Relaxed surfaces of MgHf3N4 (Pm-3m)

Miller indices refer to the conventional cell with roughly a = 4.5 Å. A slab's termination, or an adsorbate's site, needn't be the most stable one. Unless it was free, the lattice is the bulk crystal's, which may come from another functional.

A (511) slab (36 Hf, 12 Mg and 48 N atoms), relaxed in r2SCAN with the first 36 atoms held:
96
Lattice="6.3442 0 0 3.1721 16.4826 0 0 0 25.36" pbc="T T F"
N 1.586 2.747 10.953
N 4.758 2.747 10.953
N 3.172 10.988 10.953
N 6.344 10.988 10.953
Hf 3.172 1.221 11.385
Mg 6.344 1.221 11.385
Hf 4.758 9.462 11.385
Hf 7.93 9.462 11.385
N 3.172 7.936 11.817
N 6.344 7.936 11.817
N 4.758 16.177 11.817
N 7.93 16.177 11.817
Hf 1.586 6.41 12.248
Hf 4.758 6.41 12.248
Hf 3.172 14.651 12.248
Mg 6.344 14.651 12.248
N 3.172 4.884 12.68
N 6.344 4.884 12.68
N 4.758 13.125 12.68
N 7.93 13.125 12.68
Hf 1.586 3.358 13.112
Hf 4.758 3.358 13.112
Mg 3.172 11.599 13.112
Hf 6.344 11.599 13.112
N 3.172 1.831 13.543
N 6.344 1.831 13.543
N 4.758 10.073 13.543
N 7.93 10.073 13.543
Hf 1.586 0.305 13.975
Hf 4.758 0.305 13.975
Hf 3.172 8.547 13.975
Mg 6.344 8.547 13.975
N 1.586 7.02 14.407
N 4.758 7.02 14.407
N 3.172 15.262 14.407
N 6.344 15.262 14.407
N 4.703 14.674 7.635
N 3.173 6.435 7.671
Hf 3.287 13.327 7.95
Mg 6.362 13.413 7.929
Hf 1.636 5.155 8.072
Hf 4.709 5.156 8.069
N 3.174 3.601 8.36
N 6.349 3.599 8.391
N 4.722 11.842 8.432
N 7.889 11.862 8.43
Mg 3.152 10.402 8.813
Hf 1.577 2.15 8.935
Hf 4.778 2.146 8.935
Hf 6.347 10.439 8.881
N 3.191 0.625 9.202
N 6.337 0.653 9.255
N 4.753 8.905 9.274
N 7.925 8.899 9.252
Hf 4.779 15.568 9.427
Mg 6.341 7.435 9.515
Hf 3.167 7.485 9.476
Hf 7.925 15.618 9.691
N 1.59 5.777 10.048
N 4.759 5.775 10.045
N 3.173 14.021 10.012
N 6.356 14.076 10.127
Hf 7.927 12.532 10.542
Mg 3.173 4.302 10.566
Hf 6.342 4.291 10.582
Hf 4.756 12.527 10.561
Mg 3.171 5.447 14.838
Hf 6.343 5.474 14.765
Hf 4.753 13.719 14.821
Hf 7.929 13.726 14.798
N 3.183 12.18 15.234
N 1.586 3.989 15.289
N 4.758 3.992 15.292
N 6.342 12.233 15.35
Hf 3.163 2.283 15.739
Hf 4.751 10.626 15.661
Hf 7.949 10.682 15.937
Mg 6.338 2.338 16.023
N 1.595 0.883 16.118
N 4.736 0.878 16.091
N 6.335 9.112 16.108
N 3.188 9.146 16.181
Hf 1.604 7.615 16.426
Hf 4.751 7.619 16.425
Hf 3.178 15.821 16.473
Mg 6.326 15.875 16.553
N 6.349 6.149 16.933
N 4.714 14.389 16.934
N 7.892 14.417 16.93
N 3.174 6.201 17.035
Hf 1.53 4.581 17.307
Hf 4.803 4.579 17.306
Mg 3.178 12.853 17.427
Hf 6.464 12.94 17.405
N 7.874 11.587 17.728
N 6.34 3.448 17.859

A (110) slab (12 Hf, 4 Mg and 16 N atoms), relaxed in r2SCAN:
32
Lattice="4.486 0 0 0 6.3442 0 0 0 27.6883" pbc="T T F"
N 0 4.755 7.586
Hf 2.243 4.712 7.74
N 2.243 6.311 9.033
Mg 0 3.225 9.101
N 2.243 3.228 9.096
Hf 0 6.213 9.191
N 0 1.619 10.6
Hf 2.243 1.59 10.567
N 0 4.792 10.725
Hf 2.243 4.774 10.768
Hf 0 3.173 12.241
Mg 0 0.019 12.285
N 2.243 0.025 12.262
N 2.243 3.149 12.261
N 0 1.584 13.824
Hf 2.243 1.585 13.816
N 0 4.756 13.864
Hf 2.243 4.757 13.872
Hf 0 0.001 15.447
Mg 0 3.191 15.403
N 2.243 3.197 15.426
N 2.243 6.321 15.427
Hf 2.243 1.601 16.921
N 0 1.62 16.964
N 0 4.791 17.088
Hf 2.243 4.762 17.121
Hf 0 3.041 18.497
Mg 0 0.053 18.587
N 2.243 0.056 18.593
N 2.243 3.138 18.656
Hf 2.243 1.54 19.948
N 0 1.583 20.102

A (310) slab (24 Hf, 8 Mg and 32 N atoms), relaxed in r2SCAN with the first 20 atoms held:
64
Lattice="4.486 0 0 0 14.186 0 0 0 26.3488" pbc="T T F"
N 0 2.128 11.756
Hf 2.243 2.128 11.756
N 0 9.221 11.756
Hf 2.243 9.221 11.756
Hf 0 0 12.465
N 2.243 0 12.465
Mg 0 7.093 12.465
N 2.243 7.093 12.465
N 0 4.965 13.174
Hf 2.243 4.965 13.174
N 0 12.058 13.174
Hf 2.243 12.058 13.174
Mg 0 2.837 13.884
N 2.243 2.837 13.884
Hf 0 9.93 13.884
N 2.243 9.93 13.884
N 0 0.709 14.593
Hf 2.243 0.709 14.593
N 0 7.802 14.593
Hf 2.243 7.802 14.593
N 0 0.512 7.444
Hf 2.243 0.564 7.601
N 2.243 12.751 8.195
Mg 0 5.491 8.255
N 2.243 5.546 8.273
Hf 0 12.772 8.372
Hf 2.243 3.592 8.917
N 0 10.626 8.922
N 0 3.571 9.014
Hf 2.243 10.693 9.064
Mg 0 1.504 9.454
N 2.243 1.391 9.594
N 2.243 8.558 9.575
Hf 0 8.618 9.743
Hf 2.243 6.461 10.184
N 0 6.447 10.27
Hf 2.243 13.51 10.348
N 0 13.451 10.364
N 2.243 4.249 10.988
Hf 0 4.244 11.07
N 2.243 11.346 11.055
Mg 0 11.369 11.096
Mg 0 12.786 15.249
Hf 0 5.653 15.264
N 2.243 5.673 15.33
N 2.243 12.766 15.299
N 0 3.525 15.964
Hf 2.243 3.517 15.976
Hf 2.243 10.509 16.128
N 0 10.584 16.09
Mg 0 8.368 16.708
N 2.243 8.441 16.729
Hf 0 1.404 16.832
N 2.243 1.456 16.754
Hf 2.243 6.344 17.332
Hf 2.243 13.44 17.318
N 0 6.353 17.409
N 0 13.422 17.36
Hf 0 11.509 17.984
Mg 0 4.31 18.091
N 2.243 4.277 18.073
N 2.243 11.463 18.148
Hf 2.243 2.347 18.74
N 0 2.314 18.849

A (310) slab (24 Hf, 8 Mg and 32 N atoms), relaxed in r2SCAN with the first 24 atoms held:
64
Lattice="4.486 0 0 0 14.186 0 0 0 25.6395" pbc="T T F"
Mg 0 1.419 11.046
N 2.243 1.419 11.046
Hf 0 8.512 11.046
N 2.243 8.512 11.046
N 0 6.384 11.756
Hf 2.243 6.384 11.756
N 0 13.477 11.756
Hf 2.243 13.477 11.756
Hf 0 4.256 12.465
N 2.243 4.256 12.465
Mg 0 11.349 12.465
N 2.243 11.349 12.465
N 0 2.128 13.174
Hf 2.243 2.128 13.174
N 0 9.221 13.174
Hf 2.243 9.221 13.174
Hf 0 0 13.884
N 2.243 0 13.884
Mg 0 7.093 13.884
N 2.243 7.093 13.884
N 0 4.965 14.593
Hf 2.243 4.965 14.593
N 0 12.058 14.593
Hf 2.243 12.058 14.593
N 0 4.804 7.44
N 0 11.888 7.493
Hf 2.243 4.846 7.599
Hf 2.243 11.834 7.601
N 2.243 2.846 8.202
Mg 0 9.9 8.259
N 2.243 9.928 8.273
Hf 0 2.873 8.372
N 0 0.751 8.957
Hf 2.243 0.806 9.018
N 0 7.894 8.965
Hf 2.243 7.889 8.957
Mg 0 5.798 9.434
Hf 0 12.801 9.507
N 2.243 12.779 9.546
N 2.243 5.696 9.572
N 0 3.55 10.37
Hf 2.243 3.606 10.354
N 0 10.673 10.386
Hf 2.243 10.678 10.39
Mg 0 2.812 15.242
N 2.243 2.826 15.303
Hf 0 9.941 15.271
N 2.243 9.927 15.364
Hf 2.243 0.624 16.129
N 0 0.689 16.1
N 0 7.769 16.09
Hf 2.243 7.74 16.2
Hf 0 5.588 16.599
Mg 0 12.678 16.687
N 2.243 12.746 16.675
N 2.243 5.677 16.764
Hf 2.243 3.537 17.271
N 0 3.542 17.396
N 0 10.704 17.392
Hf 2.243 10.655 17.365
Hf 0 1.605 18.002
Mg 0 8.749 18.101
N 2.243 8.697 18.076
N 2.243 1.549 18.169
